Relaxed surfaces of Y2SnHfW2O12 (P2)

Miller indices refer to the conventional cell with roughly a = 7.6 Å, b = 5.3 Å, c = 11.8 Å, beta = 103.0°. A slab's termination, or an adsorbate's site, needn't be the most stable one. Unless it was free, the lattice is the bulk crystal's, which may come from another functional.

A (001) slab (2 Hf, 24 O, 2 Sn, 4 W and 4 Y atoms), relaxed in r2SCAN with the first 12 atoms held:
36
Lattice="5.2945 0 0 0 7.6015 0 0 0 25.0694" pbc="T T F"
O 4.523 1.958 11.324
Hf 0.951 0.701 11.614
O 2.922 5.321 11.616
O 0.413 6.242 11.942
O 1.776 2.647 12.022
W 1.336 4.489 11.977
O 2.398 0.297 13.048
O 5.21 4.099 13.313
Y 3.58 2.402 13.458
Y 3.96 6.202 13.458
O 5.21 0.704 13.604
O 2.398 4.506 13.869
O 3.004 1.416 7.84
O 0.159 5.592 7.867
Y 1.356 7.549 8.25
Y 1.517 3.979 8.262
O 0.205 2.119 8.412
O 2.683 5.861 8.354
W 3.945 1.75 9.416
O 3.345 3.478 9.492
Sn 4.245 5.615 9.582
O 5.017 0.048 9.78
O 2.368 0.673 10.153
O 0.659 4.289 10.285
W 1.26 0.329 14.966
O 1.86 2.16 15.022
O 0.355 6.085 15.103
Hf 0.955 4.154 15.169
O 2.876 7.127 15.477
O 4.432 3.173 15.666
O 0.273 0.668 16.466
O 1.973 4.136 16.981
W 3.425 3.061 17.202
Sn 4.031 7.096 17.307
O 3.087 1.385 17.721
O 4.374 3.786 18.417

A (013) slab (8 Hf, 96 O, 8 Sn, 16 W and 16 Y atoms), relaxed in r2SCAN with the first 58 atoms held:
144
Lattice="7.6015 0 0 -2.7984 19.3127 0 0 0 26.7448" pbc="T T F"
O 5.644 3.078 11.161
O 1.36 1.752 11.326
O 3.485 11.192 11.496
O 0.647 12.293 11.498
O 4.506 18.804 11.546
O 2.172 8.84 11.643
W 3.112 0.974 11.823
W 1.746 10.73 11.846
O -1.36 14.986 11.844
Hf 6.9 1.496 11.902
Hf 0.701 14.357 11.881
Y 2.402 17.598 11.881
O 4.955 0.586 12.037
O 4.117 5.094 11.988
Y 0 7.639 12.09
Y -1.399 17.285 12.097
Sn 2.037 4.186 12.246
W 5.856 4.603 12.296
Y 3.801 7.378 12.271
Sn 5.565 10.63 12.255
W 4.489 14.246 12.398
O 0.169 9.842 12.679
O 2.647 13.91 12.685
O 4.099 16.175 12.689
O -0.169 3.511 12.833
O 1.611 6.302 12.856
O 0.704 16.34 12.928
O 3.311 2.396 12.959
O 5.321 12.736 13.003
O -0.517 19.187 13.023
O 5.99 6.451 13.071
O 4.29 9.331 13.677
O 1.958 11.254 13.674
O 0.297 13.982 13.883
O 6.954 1.127 13.968
O 5.429 4.127 14.136
O 2.846 18.037 14.173
O -1.438 16.711 14.338
O 3.485 6.837 14.508
O 0.647 7.939 14.51
O 4.506 14.449 14.558
O 2.172 4.486 14.655
W 0.314 15.932 14.835
W 1.746 6.375 14.858
Hf 0.701 10.002 14.893
O -1.36 10.631 14.856
Y 2.402 13.244 14.893
Hf 4.102 16.455 14.914
O 4.117 0.74 14.999
O 2.156 15.544 15.048
Y 0 3.285 15.102
Y -1.399 12.931 15.109
W 5.856 0.249 15.308
Y 3.801 3.024 15.283
Sn 5.565 6.275 15.267
Sn -0.762 19.144 15.258
W 4.489 9.892 15.41
O 0.169 5.488 15.69
O 4.292 18.195 7.598
O 2.089 6.069 7.728
O 4.493 0.757 7.798
O 3.15 3.504 8.22
Sn -1.964 15.126 8.203
O 0.964 16.545 8.244
O 5.83 7.433 8.253
O -0.441 9.876 8.325
O 5.576 13.031 8.369
O -0.329 3.846 8.469
O 1.962 13.291 8.496
O 3.507 15.37 8.461
O 4.326 9.781 8.565
O 1.568 0.072 8.8
Y 5.203 2.575 8.806
Hf 0.853 18.764 8.879
O 4.969 5.046 8.982
W 3.041 5.28 8.958
Hf -0.73 5.71 9.035
Sn 1.872 8.529 9.001
W 1.82 15.131 8.989
Y 1.385 2.342 9.096
W 5.825 9.014 9.139
Y -0.079 12.139 9.233
W 4.592 18.574 9.233
Y 3.924 11.98 9.326
O 6.946 1.238 9.644
O 2.715 18.233 9.708
O 0.261 7.498 9.832
O 0.148 14.35 9.822
O 1.562 10.66 9.908
O -2.214 17.04 9.856
O 3.502 1.468 10.038
O 1.795 4.495 10.096
O 3.224 6.778 10.072
O 5.882 11.01 10.239
O 4.22 13.734 10.718
O 2.061 15.592 10.759
O 0.342 18.357 10.923
O -0.682 5.466 11.027
O 5.561 8.45 10.97
O 2.614 9.573 15.735
O 4.042 11.825 15.717
O 4.645 18.391 15.834
O 0.544 17.423 15.91
O 5.352 8.421 16.048
O 0.654 12.01 15.996
O -0.493 14.885 16.128
O 6.054 2.068 16.171
O 1.833 2.417 16.286
O 2.01 6.908 16.637
O 0.238 9.646 16.899
O 2.891 13.741 17.008
O 4.196 16 16.994
O 2.646 18.99 17.086
O 4.482 4.193 17.224
O -1.598 12.416 17.416
O 4.439 10.121 17.668
Hf 0.611 5.818 17.823
Y 2.295 8.853 17.848
Hf 3.969 12.061 17.768
O 2.593 0.476 17.9
O 0.146 3.597 17.898
W 0.214 11.614 17.925
O 6.162 6.17 17.954
W 1.524 1.975 18.13
Y 0.984 17.896 18.099
Y 4.696 18.097 18.072
Y 6.212 8.565 18.17
O 2.108 11.156 18.223
W 3.047 15.177 18.247
O 1.256 15.579 18.167
Sn 5.841 2.656 18.31
Sn -0.828 14.928 18.368
W 4.256 5.625 18.531
O -1.005 17.134 18.456
O 0.061 0.982 18.639
O 2.441 5.322 18.636
O 4.075 7.493 18.652
O 0.608 7.597 18.718
O 0.524 13.111 18.811
O -0.589 10.543 19.116
O 3.169 16.879 19.124
O 3.763 13.937 19.308
O 2.366 2.693 19.425
O 4.811 4.948 19.998

A (012) slab (6 Hf, 72 O, 6 Sn, 12 W and 12 Y atoms), relaxed in r2SCAN with the first 41 atoms held:
108
Lattice="7.6015 0 0 -2.7984 15.2585 0 0 0 26.8886" pbc="T T F"
O 5.321 4.274 11.362
O 2.846 9.702 11.462
Y 4.803 14.356 11.473
O 0.169 1.373 11.614
Y 1.002 14.136 11.701
O -1.438 8.434 11.886
O 1.318 11.841 11.874
O 0.297 5.67 11.978
O 1.958 2.954 12.311
Sn -0.762 11.001 12.307
W 3.058 11.421 12.274
O 4.506 6.261 12.548
W 0.314 7.769 12.526
Hf 4.102 8.297 12.501
O -1.187 13.196 12.487
O 4.29 1.069 12.695
O 3.192 13.385 12.669
O 2.156 7.431 12.812
O 4.634 10.456 13.016
Y 2.402 5.145 13.113
Y 6.202 4.881 13.388
O 0.513 9.388 13.359
O 6.242 2.577 13.594
Hf 0.701 1.968 13.753
O -2.151 15.127 13.785
O -0.517 6.928 13.919
O 0.686 14.047 14.001
O 4.099 3.909 14.186
O 2.631 11.317 14.172
W 4.489 1.961 14.282
O 0.704 4.119 14.388
W -1.053 13.663 14.435
O 2.647 1.688 14.63
O 4.156 8.342 14.599
O -0.626 11.771 14.609
Sn 2.766 13.646 14.856
O 5.321 0.6 15.174
O 2.846 6.028 15.274
Y 4.803 10.682 15.285
O 4.972 12.957 15.427
Y 1.002 10.462 15.513
O 0.751 11.93 6.774
O 3.173 13.24 7.62
O 7.064 0.691 7.804
O 4.428 0.531 8.075
Y 3.7 2.576 8.261
O -1.446 11.746 8.326
W 0.426 11.558 8.403
Sn -0.859 14.661 8.454
W 3.16 14.817 8.489
O 1.643 6.776 8.589
O 1.791 1.883 8.673
O 0.184 9.686 8.692
O 4.301 4.664 8.848
O 4.444 9.738 8.855
Hf 4.209 11.756 8.863
O 2.231 11.105 8.964
Y 2.33 8.802 9.315
O 4.873 13.899 9.324
O 0.491 13.126 9.495
Y -1.469 8.518 9.61
O 6.25 6.261 9.679
Hf 0.724 5.763 9.944
O 0.648 3.63 10.03
O 3.462 2.514 10.383
W 4.495 5.608 10.383
O 4.098 7.526 10.358
O 2.756 14.88 10.371
O 2.102 0.162 10.597
W 1.616 2.165 10.589
O 0.655 7.857 10.651
O 2.693 5.354 10.792
O 4.225 11.958 10.878
Sn 5.521 2.137 11.076
O 1.403 8.287 15.597
O 0.24 1.957 15.744
O 6.131 4.68 15.687
W 3.057 7.696 16.062
O -0.764 14.487 16.067
Sn -0.694 7.357 16.199
O 4.495 2.55 16.331
W 0.261 4.083 16.396
Hf 4.107 4.582 16.44
O 3.284 9.784 16.572
O 2.114 3.695 16.728
O 4.799 6.821 16.657
O -0.997 10.091 16.662
Y 2.292 1.422 16.889
O 1.461 12.258 16.878
O 0.489 5.773 16.982
Y 6.19 1.179 17.244
O 3.338 14.102 17.41
Hf -2.258 13.683 17.473
O -0.495 3.247 17.78
O 4.034 0.26 17.918
O 2.734 7.568 17.856
O 0.608 0.354 17.955
O 4.908 11.569 18.05
W 1.331 13.651 18.125
O 4.303 4.885 18.342
O -1.087 8.1 18.402
W -1.498 9.926 18.486
O -0.453 13.401 18.463
Sn 2.973 10.574 18.602
Y 4.59 6.924 18.8
O 4.527 9.307 19.349
O -0.318 10.543 19.546
O 2.034 13.172 19.612

A (21-1) slab (8 Hf, 96 O, 8 Sn, 16 W and 16 Y atoms), relaxed in r2SCAN with the first 58 atoms held:
144
Lattice="12.5124 0 0 6.1806 11.4764 0 0 0 27.2721" pbc="T T F"
O 7.662 5.68 11.339
O 10.95 0.79 11.429
O 10.938 8.37 11.644
Hf 9.868 2.766 11.795
O 14.065 7.64 11.784
O 1.675 2.782 11.875
W 6.574 8.835 12.037
Y 9.741 6.386 12.082
W 12.8 8.936 12.056
Sn 3.858 3.174 12.214
O 5.316 4.965 12.242
Y 0.55 0.904 12.297
Y 6.812 0.912 12.304
O 13.974 10.318 12.278
O 8.365 8.291 12.429
Hf 9.63 10.031 12.392
W 13.192 4.402 12.518
Y 3.775 6.862 12.481
O 11.789 3.061 12.589
W 7.024 4.396 12.578
Sn 16.174 10.501 12.706
O 11.915 5.791 12.833
O 11.591 10.578 12.8
O 14.986 5.045 12.917
O 9.131 4.23 13.07
O 5.917 7.502 13.111
O 8.891 1.431 13.176
O 2.781 0.316 13.318
O 5.996 10.191 13.311
O 6.211 2.822 13.464
O 12.535 8.265 13.808
O 15.598 8.608 13.849
O 7.192 5.219 14.201
O 9.923 6.667 14.417
O 9.902 9.358 14.418
O 0.725 1.159 14.505
O 3.653 2.643 14.525
O 13.191 4.469 14.508
O 6.998 0.572 14.723
Hf 12.108 6.445 14.874
O 16.305 11.319 14.863
O 3.915 6.46 14.954
W 2.633 1.037 15.116
W 8.859 1.139 15.135
Y 11.981 10.064 15.162
Sn 6.098 6.852 15.293
O 7.556 8.644 15.321
O 10.034 2.521 15.358
Y 2.791 4.582 15.376
Y 9.052 4.591 15.383
O 4.425 0.494 15.508
Hf 5.69 2.234 15.471
W 15.432 8.081 15.597
Y 6.015 10.541 15.56
O 14.029 6.739 15.668
W 9.264 8.075 15.657
Sn 12.234 2.703 15.786
O 7.651 2.78 15.879
O 3.697 5.035 7.612
O 7.935 0.788 7.672
O 10.996 1.27 7.699
O 9.049 4.923 8.247
O 5.584 6.917 8.393
O 14.821 8.83 8.394
O 11.526 10.803 8.441
O 5.493 2.092 8.527
O 11.931 4.104 8.52
O 11.51 6.778 8.528
O 8.266 8.398 8.463
Sn 7.746 10.447 8.653
Hf 13.858 10.748 8.765
Y 7.649 2.514 8.929
W 10.654 5.225 9.029
W 4.597 5.315 9.048
O 5.704 10.5 8.998
O 3.031 1.388 9.108
O 6.355 4.671 9.132
Y 16.917 8.748 9.24
W 11.023 0.74 9.321
Hf 7.554 6.611 9.27
Sn 13.898 7.201 9.261
Y 10.554 8.749 9.332
W 4.697 0.809 9.449
Y 14.023 3.167 9.501
O 15.805 10.915 9.531
O 12.73 1.485 9.838
O 9.739 2.207 9.802
O 9.507 6.832 9.965
O 7.037 0.572 10.146
O 3.626 4.053 10.08
O 12.751 9.063 10.109
O 3.774 6.673 10.16
O 6.577 7.991 10.417
O 9.977 10.569 10.474
O 10.442 4.611 10.763
O 13.236 4.898 10.799
O 4.868 1.47 11.192
O 7.488 10.413 11.335
O 7.678 3.012 11.357
O 17.085 8.988 11.491
O 14.149 9.44 15.962
O 17.148 8.748 16.122
O 11.32 7.966 16.176
O 8.178 11.228 16.202
O 11.156 5.146 16.306
O 2.106 2.41 16.458
O 4.922 3.971 16.512
O 8.401 6.465 16.491
O 11.539 0.751 16.856
O 8.537 0.465 16.996
O 5.904 1.573 17.407
O 5.879 6.266 17.443
O 9.32 8.867 17.367
O 12.245 10.451 17.476
O 2.81 4.812 17.726
O 15.385 7.95 17.693
O 9.205 4.289 17.855
Hf 14.459 9.974 17.9
O 6.201 10.108 18.014
Y 7.875 2.336 18.185
W 10.944 5.156 18.186
W 4.698 4.749 18.304
O 12.328 6.416 18.293
Hf 7.762 6.008 18.369
Y 5.063 8.198 18.375
Y 11.361 8.452 18.424
W 11.324 0.361 18.577
Y 2.254 2.57 18.585
W 5.325 0.254 18.735
O 3.632 0.939 18.722
O 6.666 4.322 18.797
O 16.314 10.28 18.849
O 10.039 1.495 19.032
O 11.807 3.909 19.022
O 9.857 6.44 19.047
Sn 8.049 9.747 18.967
O 13.464 8.793 19.139
Sn 14.338 6.732 19.165
O 7.201 7.754 19.169
O 12.802 1.05 19.32
O 4.202 3.419 19.395
O 4.361 6.209 19.369
O 6.684 0.878 19.711
O 10.977 10.248 19.653

A (001) slab (6 Hf, 72 O, 6 Sn, 12 W and 12 Y atoms), relaxed in r2SCAN with the first 36 atoms held:
108
Lattice="9.2636 0 0 0.1857 13.0335 0 0 0 25.0694" pbc="T T F"
O 1.165 1.752 11.324
O 7.403 6.096 11.324
O 4.377 10.441 11.324
O 6.036 0.643 11.616
Hf 7.357 3.965 11.614
O 3.01 4.987 11.616
Hf 4.331 8.31 11.614
O 9.248 9.332 11.616
Hf 1.305 12.654 11.614
O 5.358 3.228 11.942
O 2.332 7.573 11.942
O 8.569 11.917 11.942
O 3.187 0.055 12.022
W 4.447 1.469 11.977
O 0.161 4.399 12.022
W 1.421 5.814 11.977
O 6.399 8.744 12.022
W 7.659 10.159 11.977
O 7.852 2.547 13.048
O 4.826 6.891 13.048
O 1.8 11.236 13.048
O 3.315 2.413 13.313
O 0.289 6.757 13.313
O 6.527 11.102 13.313
Y 7.353 0.295 13.458
Y 0.991 2.78 13.458
Y 4.327 4.64 13.458
Y 7.228 7.124 13.458
Y 1.301 8.984 13.458
Y 4.202 11.469 13.458
O 0.529 0.472 13.604
O 6.766 4.816 13.604
O 3.741 9.161 13.604
O 5.068 0.608 13.869
O 2.042 4.952 13.869
O 8.28 9.297 13.869
O 4.742 2.939 7.697
O 8.938 2.246 7.834
O 6.157 7.083 7.809
O 1.758 7.557 7.802
O 3.117 11.575 7.891
O 7.778 11.826 7.953
O 3.363 5.517 8.066
O 0.256 9.893 8.118
Y 6.951 3.151 8.225
Y 1.161 5.572 8.185
Y 4.006 7.578 8.187
Y 7.331 9.718 8.216
Y 4.105 0.955 8.293
O 5.06 9.806 8.299
Y 0.862 11.945 8.257
O 8.149 5.42 8.364
O 1.841 0.986 8.606
O 6.27 1.194 8.716
O 1.524 3.634 9.291
W 0.598 2.12 9.433
Sn 4.023 4.11 9.396
W 6.934 6.454 9.385
W 3.882 10.791 9.409
O 7.93 7.98 9.521
Sn 1.003 8.561 9.516
O 5.053 12.226 9.547
O 6.189 4.609 9.723
O 3.211 8.986 9.745
Sn 7.165 12.704 9.682
O 8.995 0.163 9.882
O 5.131 7.135 10.121
O 2.062 11.436 10.146
O 8.154 2.809 10.168
O 3.892 1.801 10.319
O 0.916 6.2 10.279
O 7.115 10.674 10.261
W 7.228 3.501 14.965
O 9.077 4.047 15.025
W 4.201 7.841 14.967
O 6.049 8.405 15.019
W 1.175 12.187 14.969
O 3.024 12.742 15.024
O 5.196 3.184 15.104
O 2.167 7.535 15.111
O 8.406 11.874 15.098
Hf 3.953 1.591 15.175
Hf 0.93 5.937 15.166
Hf 7.163 10.276 15.176
O 7.487 1.712 15.475
O 4.47 6.057 15.478
O 1.438 10.403 15.479
O 2.112 2.521 15.665
O 8.344 6.863 15.665
O 5.323 11.213 15.662
O 0.7 0.161 16.467
O 6.941 4.502 16.467
O 3.917 8.853 16.465
O 4.522 0.745 16.983
O 1.494 5.09 16.981
O 7.738 9.432 16.982
W 1.438 3.285 17.199
W 7.681 7.624 17.202
W 4.652 11.971 17.199
Sn 8.122 0.75 17.306
Sn 5.1 5.091 17.308
Sn 2.076 9.432 17.306
O 9.132 2.606 17.718
O 6.111 6.948 17.721
O 3.083 11.293 17.719
O 2.574 2.92 18.416
O 8.818 7.256 18.417
O 5.788 11.604 18.414
